Relaxed structures from a DFT study of the 180° domain wall on (11-20) in wurtzite MgTe

They can include metastable forms and reference structures, such as a clean host or a free molecule. Learned potentials proposed many of the starting structures, and made any amorphous part.

The unit cell (MgTe), relaxed in r2SCAN+rVV10:
{"group": "P6_3mc", "cell": {"a": 4.558, "c": 7.43}, "sites": [["Mg", "2b", "1/3", "2/3", 0.062], ["Te", "2b", "1/3", "2/3", 0.438]]}

The unit cell (MgTe), relaxed in LDA:
{"group": "P6_3mc", "cell": {"a": 4.51, "c": 7.339}, "sites": [["Mg", "2b", "1/3", "2/3", 0.0618], ["Te", "2b", "1/3", "2/3", 0.4382]]}

The unit cell (MgTe), relaxed in HSE06:
{"group": "P6_3mc", "cell": {"a": 4.577, "c": 7.445}, "sites": [["Mg", "2b", "1/3", "2/3", 0.0617], ["Te", "2b", "1/3", "2/3", 0.4383]]}

The unit cell (MgTe), relaxed in r2SCAN:
{"group": "P6_3mc", "cell": {"a": 4.577, "c": 7.457}, "sites": [["Mg", "2b", "1/3", "2/3", 0.0619], ["Te", "2b", "1/3", "2/3", 0.4381]]}

The unit cell (MgTe), relaxed in PBEsol:
{"group": "P6_3mc", "cell": {"a": 4.561, "c": 7.41}, "sites": [["Mg", "2b", "1/3", "2/3", 0.0616], ["Te", "2b", "1/3", "2/3", 0.4384]]}
